Relaxed structures from a DFT study of these cases:
- bis(cyclopentadienyl)ruthenium adsorbed on a full inhibitor layer of butanal (bound by butanal → C4H7O* + ½ H2; 5.6 per nm²) on bare TiN(100)
- the reaction RuCp2 → C10H9Ru* + H* (by C-H scission, with the H going to the surface's N; RuCp2 = bis(cyclopentadienyl)ruthenium) at a full inhibitor layer of butanal (bound by butanal → C4H7O* + ½ H2; 5.6 per nm²) on bare TiN(100)
- the reaction RuCp2 → C10H9Ru* + H* (by C-H scission, on the surface's metal atoms; RuCp2 = bis(cyclopentadienyl)ruthenium) at a full inhibitor layer of butanal (bound by butanal → C4H7O* + ½ H2; 5.6 per nm²) on bare TiN(100)
- the reaction [C4H7O]* + RuCp2 → C5H5* + [C4H7O]Ru(C5H5)* (RuCp2 = bis(cyclopentadienyl)ruthenium) at a full inhibitor layer of butanal (bound by butanal → C4H7O* + ½ H2; 5.6 per nm²) on bare TiN(100)
- bis(cyclopentadienyl)ruthenium adsorbed on a full inhibitor layer of butanal (bound by butanal → C4H7O* + ½ H2; 5.6 per nm²), less one molecule per cell, on bare TiN(100)
- the reaction RuCp2 → C10H9Ru* + H* (by C-H scission, with the H going to the surface's N; RuCp2 = bis(cyclopentadienyl)ruthenium) at a full inhibitor layer of butanal (bound by butanal → C4H7O* + ½ H2; 5.6 per nm²), less one molecule per cell, on bare TiN(100)
- the reaction [C4H7O]* + RuCp2 → C5H5* + [C4H7O]Ru(C5H5)* (RuCp2 = bis(cyclopentadienyl)ruthenium) at a full inhibitor layer of butanal (bound by butanal → C4H7O* + ½ H2; 5.6 per nm²), less one molecule per cell, on bare TiN(100)

They can include metastable forms and reference structures, such as a clean host or a free molecule. Learned potentials proposed many of the starting structures, and made any amorphous part.

A slab (C36H63N80O9Ti80), relaxed in r2SCAN+rVV10 with the first 80 atoms held:
268
Lattice="13.3585 0 0 0 13.3585 0 0 0 27.5" pbc="T T F"
N 0 0 6
N 6.679 0 6
Ti 4.676 0.668 6
Ti 11.355 0.668 6
N 2.672 1.336 6
N 9.351 1.336 6
Ti 0.668 2.004 6
Ti 7.347 2.004 6
N 5.343 2.672 6
N 12.023 2.672 6
Ti 3.34 3.34 6
Ti 10.019 3.34 6
N 1.336 4.008 6
N 8.015 4.008 6
Ti 6.011 4.676 6
Ti 12.691 4.676 6
N 4.008 5.343 6
N 10.687 5.343 6
Ti 2.004 6.011 6
Ti 8.683 6.011 6
N 0 6.679 6
N 6.679 6.679 6
Ti 4.676 7.347 6
Ti 11.355 7.347 6
N 2.672 8.015 6
N 9.351 8.015 6
Ti 0.668 8.683 6
Ti 7.347 8.683 6
N 5.343 9.351 6
N 12.023 9.351 6
Ti 3.34 10.019 6
Ti 10.019 10.019 6
N 1.336 10.687 6
N 8.015 10.687 6
Ti 6.011 11.355 6
Ti 12.691 11.355 6
N 4.008 12.023 6
N 10.687 12.023 6
Ti 2.004 12.691 6
Ti 8.683 12.691 6
Ti 0 0 8.112
Ti 6.679 0 8.112
N 4.676 0.668 8.112
N 11.355 0.668 8.112
Ti 2.672 1.336 8.112
Ti 9.351 1.336 8.112
N 0.668 2.004 8.112
N 7.347 2.004 8.112
Ti 5.343 2.672 8.112
Ti 12.023 2.672 8.112
N 3.34 3.34 8.112
N 10.019 3.34 8.112
Ti 1.336 4.008 8.112
Ti 8.015 4.008 8.112
N 6.011 4.676 8.112
N 12.691 4.676 8.112
Ti 4.008 5.343 8.112
Ti 10.687 5.343 8.112
N 2.004 6.011 8.112
N 8.683 6.011 8.112
Ti 0 6.679 8.112
Ti 6.679 6.679 8.112
N 4.676 7.347 8.112
N 11.355 7.347 8.112
Ti 2.672 8.015 8.112
Ti 9.351 8.015 8.112
N 0.668 8.683 8.112
N 7.347 8.683 8.112
Ti 5.343 9.351 8.112
Ti 12.023 9.351 8.112
N 3.34 10.019 8.112
N 10.019 10.019 8.112
Ti 1.336 10.687 8.112
Ti 8.015 10.687 8.112
N 6.011 11.355 8.112
N 12.691 11.355 8.112
Ti 4.008 12.023 8.112
Ti 10.687 12.023 8.112
N 2.004 12.691 8.112
N 8.683 12.691 8.112
Ti 4.671 0.648 10.22
Ti 11.365 0.667 10.226
N 2.674 1.337 10.224
N 9.352 1.334 10.249
Ti 0.659 1.967 10.212
Ti 7.351 2.025 10.216
N 5.344 2.666 10.243
N 12.021 2.675 10.231
Ti 3.362 3.356 10.197
Ti 10.005 3.352 10.218
N 1.33 4.006 10.231
Ti 6.015 4.674 10.24
Ti 12.662 4.698 10.212
Ti 2.032 6.026 10.233
Ti 8.711 6.003 10.234
N 0.004 6.682 10.24
Ti 4.673 7.343 10.232
Ti 11.344 7.358 10.235
Ti 0.649 8.682 10.232
Ti 7.352 8.704 10.238
Ti 3.368 10.019 10.226
Ti 10.027 9.999 10.229
N 1.338 10.681 10.235
Ti 6.006 11.331 10.218
Ti 12.685 11.365 10.225
N 10.683 12.02 10.239
Ti 1.996 12.686 10.219
Ti 8.678 12.674 10.222
N 6.68 13.356 10.235
N 8.012 4.013 10.269
N 4.016 5.345 10.262
N 10.69 5.349 10.269
N 6.691 6.682 10.269
N 2.669 8.023 10.252
N 9.346 8.013 10.276
N 5.348 9.341 10.277
N 12.023 9.354 10.271
N 8.018 10.687 10.271
N 4.007 12.022 10.26
N -0.001 13.352 10.265
Ti 6.672 0.005 12.209
Ti 2.667 1.328 12.202
Ti 12.039 2.667 12.214
Ti 1.347 4.015 12.2
Ti 0.018 6.677 12.247
Ti 1.325 10.698 12.214
Ti 10.696 12.043 12.224
N 4.673 0.676 12.326
N 11.351 0.679 12.348
Ti 9.337 1.333 12.308
N 0.674 2.013 12.322
N 7.324 1.98 12.292
Ti 5.328 2.675 12.298
N 3.312 3.316 12.263
N 10.048 3.338 12.272
N 6.037 4.672 12.336
N 12.718 4.665 12.325
N 8.684 5.986 12.298
Ti 6.676 6.666 12.295
N 4.679 7.315 12.306
N 11.365 7.35 12.318
Ti 2.676 7.996 12.324
N 0.68 8.693 12.341
N 7.327 8.695 12.303
N 3.32 10.042 12.266
N 10.028 10.037 12.319
N 6.006 11.362 12.318
N 12.695 11.371 12.324
N 1.999 12.695 12.317
N 8.687 12.709 12.319
Ti 8.019 3.994 12.445
Ti 3.992 5.331 12.443
N 2.004 6 12.362
Ti 9.374 8.02 12.473
Ti 5.343 9.351 12.472
Ti 8.013 10.707 12.534
Ti 4.008 12.039 12.517
Ti 0.003 0.012 12.57
Ti 10.705 5.334 12.556
Ti 12.034 9.353 12.556
O 4.069 4.937 14.342
O 9.111 7.955 14.323
O 4.92 9.192 14.345
O 0.005 0.094 14.419
O 8.205 3.598 14.356
O 10.776 5.308 14.374
O 11.999 9.382 14.397
O 7.93 10.834 14.375
O 3.928 12.087 14.367
H 0.008 7.205 14.454
C 9.093 2.699 14.717
C 3.667 9.06 14.73
H 7.903 0.946 14.776
C 8.909 1.351 14.838
H 1.079 2.459 14.796
C 4.885 3.993 14.782
H 3.54 2.37 14.867
H 10.093 3.094 14.924
H 3.499 6.953 14.85
C 2.972 7.9 14.909
H 3.148 10.001 14.926
C 4.575 2.688 14.988
H 5.906 4.311 15.009
H 7.808 5.723 15.046
H 1.132 5.901 15.001
C 7.961 7.831 14.973
H 6.277 11.826 15.098
H 9.895 12.83 15.127
H 2.632 0.082 15.221
H 10.459 10.463 15.216
H 10.946 0.877 15.25
C 7.332 6.675 15.275
C 0.648 6.842 15.274
H 7.516 8.773 15.29
H 5.506 0.788 15.368
C 7.179 11.278 15.386
C 3.235 12.547 15.407
C 9.953 0.501 15.505
C 0.051 0.805 15.543
C 11.351 9.874 15.451
H 1.203 8.899 15.613
C 0.618 2.016 15.677
H 6.508 2.206 15.702
C 10.748 5.663 15.656
C 1.668 7.909 15.668
C 5.495 1.806 15.777
H 5.277 6.257 15.763
H 10.416 6.687 15.833
H 13.302 6.638 16.081
C 6.167 6.691 16.22
H 12.954 0.301 16.396
H 11.44 3.841 16.428
H 5.911 7.73 16.445
C 3.239 11.973 16.617
C 11.103 4.849 16.659
H 1.911 7.747 16.728
C 11.72 9.663 16.721
C 7.457 11.021 16.67
H 0.411 3.82 16.773
H 3.833 11.075 16.765
H 12.585 9.033 16.918
H 8.328 10.41 16.894
C 9.779 0.489 17.025
C 0.73 2.785 16.956
H 1.792 2.866 17.23
H 8.81 0.067 17.3
C 5.086 1.752 17.252
H 6.763 4.895 17.292
H 0.597 11.416 17.299
H 4.075 1.358 17.366
H 9.826 1.509 17.414
H 5.81 12.118 17.437
H 2.027 0.102 17.513
C 6.488 5.932 17.509
H 10.258 10.969 17.524
H 10.559 13.255 17.51
H 5.115 2.753 17.687
H 5.763 1.11 17.821
H 5.327 9.686 17.844
C 6.593 11.45 17.807
C 2.433 12.477 17.765
H 12.237 2.14 17.885
C 10.978 10.23 17.885
H 7.331 6.391 18.032
C 13.299 2.219 18.128
C 11.031 5.255 18.093
H 10.731 6.305 18.149
H 9.534 8.622 18.094
C 1.291 11.527 18.135
H 5.63 5.916 18.185
H 0.286 1.222 18.409
H 1.673 10.532 18.377
H 9.057 4.433 18.47
C 5.959 10.257 18.528
H 11.672 10.772 18.539
H 7.181 12.026 18.533
H 12.026 5.187 18.553
H 3.081 12.619 18.639
C 10.251 9.168 18.713
H 10.378 3.35 18.915
C 10.058 4.395 18.903
H 6.727 9.577 18.906
H 0.038 2.861 19.005
H 0.736 11.893 19.003
H 10.956 8.44 19.121
H 5.349 10.582 19.374
H 9.712 9.619 19.55
H 9.999 4.735 19.939

A slab (C46H73N80O9RuTi80), relaxed in r2SCAN+rVV10 with the first 80 atoms held:
289
Lattice="13.3585 0 0 0 13.3585 0 0 0 30" pbc="T T F"
N 0 0 6
N 6.679 0 6
Ti 4.676 0.668 6
Ti 11.355 0.668 6
N 2.672 1.336 6
N 9.351 1.336 6
Ti 0.668 2.004 6
Ti 7.347 2.004 6
N 5.343 2.672 6
N 12.023 2.672 6
Ti 3.34 3.34 6
Ti 10.019 3.34 6
N 1.336 4.008 6
N 8.015 4.008 6
Ti 6.011 4.676 6
Ti 12.691 4.676 6
N 4.008 5.343 6
N 10.687 5.343 6
Ti 2.004 6.011 6
Ti 8.683 6.011 6
N 0 6.679 6
N 6.679 6.679 6
Ti 4.676 7.347 6
Ti 11.355 7.347 6
N 2.672 8.015 6
N 9.351 8.015 6
Ti 0.668 8.683 6
Ti 7.347 8.683 6
N 5.343 9.351 6
N 12.023 9.351 6
Ti 3.34 10.019 6
Ti 10.019 10.019 6
N 1.336 10.687 6
N 8.015 10.687 6
Ti 6.011 11.355 6
Ti 12.691 11.355 6
N 4.008 12.023 6
N 10.687 12.023 6
Ti 2.004 12.691 6
Ti 8.683 12.691 6
Ti 0 0 8.112
Ti 6.679 0 8.112
N 4.676 0.668 8.112
N 11.355 0.668 8.112
Ti 2.672 1.336 8.112
Ti 9.351 1.336 8.112
N 0.668 2.004 8.112
N 7.347 2.004 8.112
Ti 5.343 2.672 8.112
Ti 12.023 2.672 8.112
N 3.34 3.34 8.112
N 10.019 3.34 8.112
Ti 1.336 4.008 8.112
Ti 8.015 4.008 8.112
N 6.011 4.676 8.112
N 12.691 4.676 8.112
Ti 4.008 5.343 8.112
Ti 10.687 5.343 8.112
N 2.004 6.011 8.112
N 8.683 6.011 8.112
Ti 0 6.679 8.112
Ti 6.679 6.679 8.112
N 4.676 7.347 8.112
N 11.355 7.347 8.112
Ti 2.672 8.015 8.112
Ti 9.351 8.015 8.112
N 0.668 8.683 8.112
N 7.347 8.683 8.112
Ti 5.343 9.351 8.112
Ti 12.023 9.351 8.112
N 3.34 10.019 8.112
N 10.019 10.019 8.112
Ti 1.336 10.687 8.112
Ti 8.015 10.687 8.112
N 6.011 11.355 8.112
N 12.691 11.355 8.112
Ti 4.008 12.023 8.112
Ti 10.687 12.023 8.112
N 2.004 12.691 8.112
N 8.683 12.691 8.112
Ti 4.67 0.646 10.226
Ti 11.369 0.668 10.227
N 2.675 1.338 10.229
N 9.355 1.333 10.247
Ti 0.666 1.982 10.22
Ti 7.356 2.021 10.214
N 5.342 2.664 10.249
N 12.023 2.674 10.234
Ti 3.347 3.36 10.217
Ti 10.008 3.354 10.214
N 1.329 4.006 10.248
Ti 6.013 4.669 10.226
Ti 12.672 4.687 10.22
Ti 2.03 6.008 10.243
Ti 8.711 6.006 10.222
N 0.002 6.681 10.243
Ti 4.663 7.35 10.224
Ti 11.336 7.359 10.228
Ti 0.651 8.686 10.23
Ti 7.357 8.711 10.225
Ti 3.367 10.028 10.226
Ti 10.03 9.998 10.226
N 1.339 10.681 10.238
Ti 6.004 11.334 10.217
Ti 12.687 11.361 10.231
N 10.684 12.02 10.237
Ti 1.997 12.685 10.222
Ti 8.677 12.674 10.22
N 6.679 13.357 10.237
N 8.013 4.013 10.262
N 4.016 5.345 10.257
N 10.692 5.35 10.264
N 6.687 6.685 10.253
N 2.666 8.021 10.258
N 9.344 8.015 10.271
N 5.348 9.344 10.27
N 12.024 9.352 10.27
N 8.019 10.689 10.268
N 4.008 12.024 10.264
N 0.001 13.354 10.266
Ti 6.673 0.002 12.213
Ti 2.665 1.327 12.207
Ti 12.041 2.665 12.22
Ti 0.006 6.677 12.227
Ti 1.329 10.69 12.221
Ti 10.692 12.041 12.218
N 4.673 0.676 12.347
N 11.353 0.674 12.346
Ti 9.336 1.339 12.304
N 0.668 1.995 12.332
N 7.33 1.98 12.296
Ti 5.348 2.678 12.293
N 3.323 3.32 12.296
N 10.05 3.344 12.261
Ti 1.344 4.016 12.279
N 6.045 4.673 12.316
N 12.697 4.674 12.323
N 8.671 5.996 12.282
Ti 6.671 6.677 12.25
N 4.682 7.327 12.289
N 11.364 7.347 12.306
Ti 2.678 8.003 12.322
N 7.328 8.689 12.297
N 3.324 10.037 12.279
N 10.029 10.036 12.309
N 6.01 11.363 12.307
N 12.69 11.355 12.325
N 2.009 12.689 12.311
N 8.688 12.712 12.318
Ti 8.011 4.006 12.427
Ti 4.013 5.333 12.414
N 2.001 6.011 12.382
N 0.672 8.686 12.353
Ti 10.695 5.346 12.542
Ti 9.349 8.018 12.487
Ti 5.351 9.35 12.462
Ti 8.016 10.702 12.523
Ti 4.006 12.032 12.535
Ti 0.004 0.003 12.56
Ti 12.028 9.346 12.57
O 8.219 3.628 14.333
O 4.22 5.098 14.332
O 9.104 8.018 14.316
O 5.002 9.243 14.336
O 10.623 5.425 14.36
O 11.953 9.304 14.418
O 7.973 10.843 14.356
O 3.981 12.057 14.403
O 0.051 13.226 14.4
H 2.279 4.48 14.596
H 3.47 7.069 14.584
H 3.837 2.496 14.692
C 9.156 2.774 14.678
H 7.362 6.111 14.714
H 8.04 0.978 14.828
C 9.03 1.426 14.835
H 10.145 3.214 14.851
C 5.006 4.216 14.924
C 3.03 8.011 14.898
C 3.815 9.122 14.885
C 1.366 4.027 14.972
H 11.111 0.969 15.059
C 4.782 2.887 15.051
H 0.876 7.946 15.122
H 10.046 12.939 15.148
H 1.887 1.84 15.166
C 8.126 7.992 15.208
H 3.127 0.33 15.295
H 0.008 5.789 15.301
C 7.22 7.008 15.323
H 10.349 10.241 15.286
H 6.215 11.326 15.292
H 12.289 11.758 15.303
C 10.147 0.631 15.449
H 6.138 1.244 15.414
C 1.206 2.653 15.363
H 5.917 4.63 15.354
C 0.201 4.735 15.428
H 3.449 10.035 15.356
C 7.3 11.292 15.415
C 11.198 9.581 15.482
C 13.067 12.504 15.468
C 3.594 12.716 15.485
C 10.548 5.903 15.599
C 1.784 7.926 15.744
H 11.268 6.689 15.827
H 5.19 6.827 15.931
H 8.115 8.848 15.881
C 5.576 2.004 15.974
C 13.308 2.518 16.016
C 12.694 3.799 16.063
H 8.945 4.732 16.248
H 1.79 6.944 16.23
H 12.899 1.605 16.417
H 7.277 3.286 16.421
C 6.174 6.961 16.394
H 1.481 10.001 16.361
H 11.74 4.03 16.507
C 9.69 5.468 16.527
H 4.857 1.415 16.55
C 7.903 11.642 16.558
H 8.985 11.574 16.606
C 11.421 9.08 16.703
C 0.254 12.682 16.678
H 1.034 0.069 16.774
H 12.255 8.396 16.828
C 1.663 9.017 16.802
H 5.965 9.091 16.756
C 3.73 12.29 16.751
C 6.502 2.728 16.942
H 4.179 11.317 16.932
C 10.153 0.731 16.974
H 6.336 6.058 17.002
Ru 1.244 3.896 17.135
H 10.457 1.735 17.285
C 6.129 8.17 17.318
H 10.846 0.01 17.41
H 9.16 0.548 17.384
H 2.577 9.079 17.4
H 3.683 5.433 17.548
H 0.831 8.813 17.478
H 2.84 0.671 17.59
H 6.996 2.015 17.606
H 5.94 3.433 17.562
H 6.115 11.902 17.65
H 12.282 11.398 17.708
C 7.178 12.103 17.775
C 9.697 5.932 17.942
H 7.064 8.284 17.873
H 9.666 8.768 17.896
C 10.578 9.378 17.907
H 10.229 10.414 17.872
C 13.201 11.952 17.911
C 3.251 13.072 17.933
H 7.259 13.194 17.88
H 5.322 8.06 18.046
H 3.761 2.806 18.141
C 2.93 4.884 18.097
H 10.503 6.655 18.086
H 8.758 6.457 18.169
H 0.592 11.192 18.169
C 2.968 3.489 18.402
H 2.416 12.534 18.396
C 1.717 5.42 18.626
H 1.397 6.449 18.563
H 5.13 0.563 18.658
H 9.071 4.028 18.784
H 10.819 4.267 18.776
H 12.303 0.309 18.922
C 9.86 4.771 18.926
H 7.616 10.374 19.016
C 4.288 13.333 19.026
C 1.773 3.161 19.114
C 7.698 11.462 19.06
C 13.024 12.873 19.12
C 11.316 9.133 19.22
H 8.75 11.711 19.221
C 0.999 4.355 19.251
H 11.635 8.091 19.301
H 12.21 9.754 19.296
H 4.688 12.397 19.422
H 0.612 13.351 19.382
H 1.502 2.185 19.487
H 0.043 4.439 19.746
H 3.832 0.518 19.857
H 7.138 11.814 19.929
H 9.814 5.116 19.961
H 12.683 12.313 19.993
H 10.677 9.351 20.078

A slab (C36H63N80O9Ti80), relaxed in r2SCAN+rVV10 with the first 80 atoms held:
268
Lattice="13.3585 0 0 0 13.3585 0 0 0 27.5" pbc="T T F"
N 0 0 6
N 6.679 0 6
Ti 4.676 0.668 6
Ti 11.355 0.668 6
N 2.672 1.336 6
N 9.351 1.336 6
Ti 0.668 2.004 6
Ti 7.347 2.004 6
N 5.343 2.672 6
N 12.023 2.672 6
Ti 3.34 3.34 6
Ti 10.019 3.34 6
N 1.336 4.008 6
N 8.015 4.008 6
Ti 6.011 4.676 6
Ti 12.691 4.676 6
N 4.008 5.343 6
N 10.687 5.343 6
Ti 2.004 6.011 6
Ti 8.683 6.011 6
N 0 6.679 6
N 6.679 6.679 6
Ti 4.676 7.347 6
Ti 11.355 7.347 6
N 2.672 8.015 6
N 9.351 8.015 6
Ti 0.668 8.683 6
Ti 7.347 8.683 6
N 5.343 9.351 6
N 12.023 9.351 6
Ti 3.34 10.019 6
Ti 10.019 10.019 6
N 1.336 10.687 6
N 8.015 10.687 6
Ti 6.011 11.355 6
Ti 12.691 11.355 6
N 4.008 12.023 6
N 10.687 12.023 6
Ti 2.004 12.691 6
Ti 8.683 12.691 6
Ti 0 0 8.112
Ti 6.679 0 8.112
N 4.676 0.668 8.112
N 11.355 0.668 8.112
Ti 2.672 1.336 8.112
Ti 9.351 1.336 8.112
N 0.668 2.004 8.112
N 7.347 2.004 8.112
Ti 5.343 2.672 8.112
Ti 12.023 2.672 8.112
N 3.34 3.34 8.112
N 10.019 3.34 8.112
Ti 1.336 4.008 8.112
Ti 8.015 4.008 8.112
N 6.011 4.676 8.112
N 12.691 4.676 8.112
Ti 4.008 5.343 8.112
Ti 10.687 5.343 8.112
N 2.004 6.011 8.112
N 8.683 6.011 8.112
Ti 0 6.679 8.112
Ti 6.679 6.679 8.112
N 4.676 7.347 8.112
N 11.355 7.347 8.112
Ti 2.672 8.015 8.112
Ti 9.351 8.015 8.112
N 0.668 8.683 8.112
N 7.347 8.683 8.112
Ti 5.343 9.351 8.112
Ti 12.023 9.351 8.112
N 3.34 10.019 8.112
N 10.019 10.019 8.112
Ti 1.336 10.687 8.112
Ti 8.015 10.687 8.112
N 6.011 11.355 8.112
N 12.691 11.355 8.112
Ti 4.008 12.023 8.112
Ti 10.687 12.023 8.112
N 2.004 12.691 8.112
N 8.683 12.691 8.112
Ti 4.663 0.633 10.207
Ti 11.36 0.664 10.235
N 2.675 1.342 10.231
Ti 0.662 1.971 10.215
Ti 7.37 2.018 10.208
N 5.345 2.661 10.229
N 12.021 2.674 10.232
Ti 3.351 3.37 10.203
Ti 10.003 3.351 10.215
N 1.329 4.008 10.237
Ti 6.013 4.677 10.213
Ti 12.666 4.693 10.211
Ti 2.037 6.022 10.223
Ti 8.715 6.008 10.222
N 0.001 6.683 10.248
N 6.688 6.689 10.244
Ti 4.655 7.343 10.225
Ti 11.333 7.369 10.231
Ti 0.654 8.685 10.23
Ti 7.361 8.718 10.231
Ti 3.368 10.027 10.224
Ti 10.025 9.999 10.249
N 1.336 10.682 10.237
Ti 6.005 11.334 10.216
Ti 12.675 11.364 10.233
N 10.682 12.019 10.249
Ti 1.997 12.687 10.217
Ti 8.683 12.66 10.232
N 6.682 13.355 10.234
N 9.356 1.329 10.258
N 8.012 4.014 10.26
N 4.014 5.345 10.262
N 10.692 5.349 10.266
N 2.666 8.027 10.256
N 9.343 8.016 10.28
N 5.348 9.342 10.271
N 12.022 9.355 10.274
N 8.019 10.687 10.275
N 4.007 12.022 10.261
N 13.357 13.354 10.267
Ti 2.671 1.34 12.212
Ti 5.349 2.668 12.207
Ti 12.039 2.666 12.213
Ti 1.349 4.02 12.215
Ti 0.006 6.682 12.231
Ti 6.661 6.667 12.215
Ti 1.325 10.694 12.215
Ti 6.674 13.353 12.207
N 4.68 0.69 12.323
N 11.353 0.686 12.341
Ti 9.334 1.351 12.312
N 0.677 2.019 12.348
N 7.326 1.978 12.288
N 3.334 3.32 12.309
N 10.035 3.335 12.287
N 6.027 4.665 12.32
N 12.721 4.667 12.314
N 8.672 5.996 12.3
N 4.68 7.319 12.295
N 11.373 7.348 12.31
Ti 2.681 7.995 12.335
N 0.679 8.685 12.345
N 7.322 8.683 12.329
N 3.32 10.046 12.267
N 10.024 10.02 12.34
N 6.001 11.366 12.299
N 12.697 11.368 12.326
Ti 10.689 12.048 12.259
N 2.004 12.697 12.302
N 8.677 12.702 12.34
Ti 7.999 4.003 12.44
N 1.996 6.009 12.356
Ti 5.347 9.363 12.45
Ti 0.013 0.011 12.545
Ti 4.015 5.32 12.499
Ti 10.695 5.32 12.492
Ti 9.348 8.01 12.537
Ti 4.001 12.046 12.547
Ti 12.036 9.347 12.582
Ti 8.004 10.697 12.57
O 8.09 3.682 14.344
O 4.073 5.108 14.339
O 10.87 5.288 14.326
O 4.97 9.249 14.327
O 0.072 0.069 14.399
O 9.193 7.823 14.379
O 12.051 9.385 14.406
O 7.923 10.721 14.404
O 3.947 12.144 14.36
H 11.019 12.904 14.526
H 8.308 6.003 14.72
C 3.733 9.11 14.748
H 7.895 1.028 14.805
C 8.975 2.85 14.848
H 3.602 7.007 14.833
C 3.054 7.94 14.899
C 8.856 1.501 14.998
H 3.224 10.046 14.994
H 9.504 12.115 15.091
H 0.195 1.951 15.214
H 9.907 3.326 15.174
C 8.67 6.911 15.204
C 4.31 4.191 15.273
C 11.587 5.764 15.338
C 0.146 0.879 15.448
H 5.364 3.917 15.4
H 11.598 6.855 15.426
H 1.182 7.037 15.435
H 1.137 8.786 15.37
H 7.171 9.096 15.389
C 10.331 12.768 15.371
H 10.367 9.672 15.53
C 7.51 10.12 15.52
C 11.457 9.652 15.569
C 3.508 12.475 15.575
H 2.6 13.085 15.593
C 1.762 7.938 15.669
C 9.839 0.763 15.866
H 2.323 3.983 15.883
C 3.35 3.647 16.034
H 10.7 1.413 16.056
H 12.165 3.907 16.119
H 10.915 12.266 16.142
C 12.231 4.99 16.223
C 8.618 6.999 16.539
H 5.001 11.445 16.585
C 0.173 0.456 16.72
H 7.884 5.021 16.698
C 12.118 9.889 16.709
H 13.204 9.864 16.713
C 7.481 10.692 16.732
C 4.106 12.053 16.695
H 9.365 0.603 16.845
H 7.818 11.72 16.855
H 0.121 12.742 16.901
H 3.03 1.777 17.004
H 9.004 7.885 17.038
H 4.672 2.383 17.101
C 3.622 2.689 17.142
C 2.047 8 17.173
H 12.926 6.64 17.34
H 0.644 5.256 17.398
C 12.944 5.549 17.407
C 8.074 5.872 17.359
H 5.997 6.502 17.446
H 2.617 8.904 17.404
H 2.646 7.141 17.488
H 0.274 2.408 17.555
H 6.624 8.966 17.606
H 1.13 8.011 17.764
H 10.342 10.316 17.779
C 0.23 1.368 17.899
C 6.919 9.972 17.916
C 11.411 10.201 17.984
H 2.709 12.977 18
H 8.84 5.542 18.073
C 6.797 6.211 18.131
C 3.611 12.361 18.069
H 5.995 10.466 18.241
H 11.463 1.416 18.365
H 11.756 11.169 18.372
H 4.967 0.643 18.507
H 1.157 1.198 18.461
C 3.306 3.292 18.513
H 2.266 3.622 18.564
H 3.307 11.429 18.563
H 3.939 4.162 18.704
C 12.317 5.11 18.731
H 6.454 5.349 18.709
H 11.246 8.167 18.721
H 12.296 4.021 18.815
H 11.287 5.465 18.802
H 6.961 7.035 18.828
C 12.409 1.173 18.853
H 8.724 9.265 18.907
C 4.657 13.053 18.945
C 11.624 9.134 19.06
C 7.858 9.894 19.12
H 5.55 12.433 19.052
H 12.353 0.135 19.186
H 3.466 2.566 19.313
H 12.687 9.014 19.286
H 8.229 10.885 19.395
H 12.877 5.503 19.583
H 12.509 1.802 19.74
H 4.266 13.247 19.946
H 11.112 9.397 19.988
H 7.346 9.476 19.989
